Relaxed point defects in ScLu3S6 (R3)

Each is one defect in a periodic cell, named by the atoms that it adds and removes. Nearby atoms may have rearranged, and its site needn't be the most stable one. Unless it was free, the lattice is the bulk crystal's, which may come from another functional.

Ca in place of one Lu atom (CaLu14S30Sc5, charge +1), relaxed in r2SCAN:
50
Lattice="0 -7.6804 -6.0124 9.9772 -5.7603 0 -3.3257 -9.6005 6.0124" pbc="T T T"
Sc 9.771 -13.443 -5.939
Lu 6.599 -11.461 -5.461
S 1.043 -9.332 -4.382
S 7.912 -13.434 -4.224
S 4.367 -11.667 -4.21
Lu 6.692 -15.432 -3.035
Lu 3.294 -9.57 -3.045
Lu 9.942 -9.636 -3.044
Lu 6.63 -7.598 -2.505
Lu 3.428 -13.427 -2.385
Lu 0.032 -7.683 -2.44
S 5.531 -17.13 -1.258
S -0.914 -13.482 -1.272
S 5.372 -9.575 -1.271
S 8.951 -7.789 -1.256
S 5.555 -5.542 -1.25
S 2.059 -3.904 -1.298
S 2.102 -15.406 -1.193
S 5.811 -13.558 -1.155
S 8.902 -11.391 -1.199
S 2.302 -11.325 -1.248
S -1.249 -9.663 -1.222
S 2.361 -7.78 -1.191
Sc 6.594 -11.337 -0.139
Sc 3.263 -17.267 0.012
Sc 0.067 -11.517 -0.029
Sc 3.347 -5.71 0.04
Lu 6.636 -15.514 0.528
Lu -0.019 -15.253 0.457
Lu 0.038 -3.807 0.486
Lu 3.346 -9.616 0.562
S -1.995 -11.681 1.648
S 4.319 -18.966 1.732
S 1.244 -17.263 1.665
S -2.352 -15.561 1.694
S 4.291 -15.503 1.711
S 1.047 -13.273 1.716
S 4.808 -11.629 1.697
S 1.054 -9.888 1.706
S 1.484 -5.513 1.746
S 7.71 -9.944 1.759
S 4.369 -7.485 1.763
S 7.647 -14.03 2.643
Ca 0.266 -7.56 2.807
Lu 3.339 -13.41 3.003
Lu -0.016 -11.56 3.453
Lu 6.685 -11.546 3.679
S -1.514 -9.283 4.306
S 2.292 -11.594 4.755
S 5.305 -13.455 4.863

Ca in place of one Lu atom (CaLu29S60Sc10, charge -1), relaxed in r2SCAN:
100
Lattice="-3.3257 -1.9201 12.0248 13.3029 0 0 -3.3257 13.4407 6.0124" pbc="T T T"
Sc 6.648 0.013 0.013
S 4.647 -0.015 1.723
S 11.299 -0.021 1.73
S 0.99 1.737 1.737
S 7.654 1.738 1.743
Lu 0.004 3.838 2.976
Lu 6.657 3.835 2.976
Lu 3.332 5.769 3.547
Lu -0.003 0.003 3.57
Lu 6.639 0 3.555
Lu 9.979 5.757 3.555
S 8.997 -0.113 4.748
S 2.063 3.781 4.745
S -0.962 5.671 4.748
S 5.692 5.673 4.745
S 2.364 -0.102 4.765
S -1.101 2.101 4.758
S 5.563 2.105 4.758
S 8.716 3.77 4.758
S 2.239 7.857 4.764
S 8.88 7.852 4.753
S -1.266 9.524 4.759
S 5.384 9.527 4.759
Sc 3.32 1.94 6.035
Sc 9.96 1.897 6.034
Sc 0.003 7.684 6.016
Sc 6.649 7.682 6.02
Sc -3.309 13.432 6.035
Lu 0.003 3.846 6.526
Lu 6.661 3.86 6.52
Lu 3.333 9.604 6.54
Lu 9.982 9.594 6.531
S 4.35 0.195 7.737
S 10.882 0.201 7.718
S 7.95 1.934 7.741
S 1.385 1.995 7.713
S -2.343 3.661 7.736
S 4.353 3.669 7.747
S 1.031 5.965 7.723
S 7.681 5.971 7.729
S -1.999 7.65 7.726
S 4.651 7.651 7.736
S 0.983 9.431 7.732
S 7.636 9.427 7.729
S 4.348 11.717 7.741
S -2.322 11.698 7.765
Ca 0 -0.003 8.922
Lu 6.664 0.01 8.992
Lu 3.33 5.741 8.989
Lu 9.981 5.756 8.994
Lu 0.003 11.528 8.989
Lu 6.653 11.519 8.994
Lu 3.31 1.91 9.57
Lu 9.984 1.906 9.57
Lu 0.006 7.673 9.558
Lu 6.661 7.685 9.568
S 2.106 -0.059 10.829
S 8.712 -0.081 10.786
S -1.006 1.848 10.827
S 5.683 1.817 10.774
S 2.234 4.016 10.78
S 8.872 4.011 10.758
S -1.267 5.688 10.773
S 5.389 5.693 10.771
S 2.365 7.572 10.764
S 9.014 7.572 10.771
S -1.081 9.764 10.753
S 5.549 9.769 10.766
S 2.065 11.431 10.767
S 8.712 11.439 10.78
Sc -0.013 3.822 12.037
Sc 6.649 3.835 12.026
Sc -3.3 9.59 12.048
Sc 3.324 9.59 12.035
Lu 0 0.001 12.504
Lu 6.655 -0.002 12.547
Lu -3.334 5.744 12.54
Lu 3.328 5.76 12.546
Lu 0.003 11.513 12.543
Lu 6.65 11.52 12.544
S 7.675 2.121 13.74
S 4.65 3.816 13.74
S 0.986 5.593 13.744
S 7.625 5.585 13.745
S 4.351 7.875 13.749
S 1.327 9.567 13.741
S 7.977 9.577 13.748
S -2.287 11.237 13.733
S 4.299 11.341 13.742
S 1.021 2.116 13.753
S -2.008 3.829 13.762
S -2.327 7.833 13.767
Lu -0.009 7.682 15.002
Lu 6.656 7.685 15.007
Lu -3.324 9.616 15.588
Lu 3.326 9.601 15.58
S -0.962 9.494 16.793
S 5.68 9.492 16.791
S -4.43 11.644 16.844
S 2.238 11.697 16.781
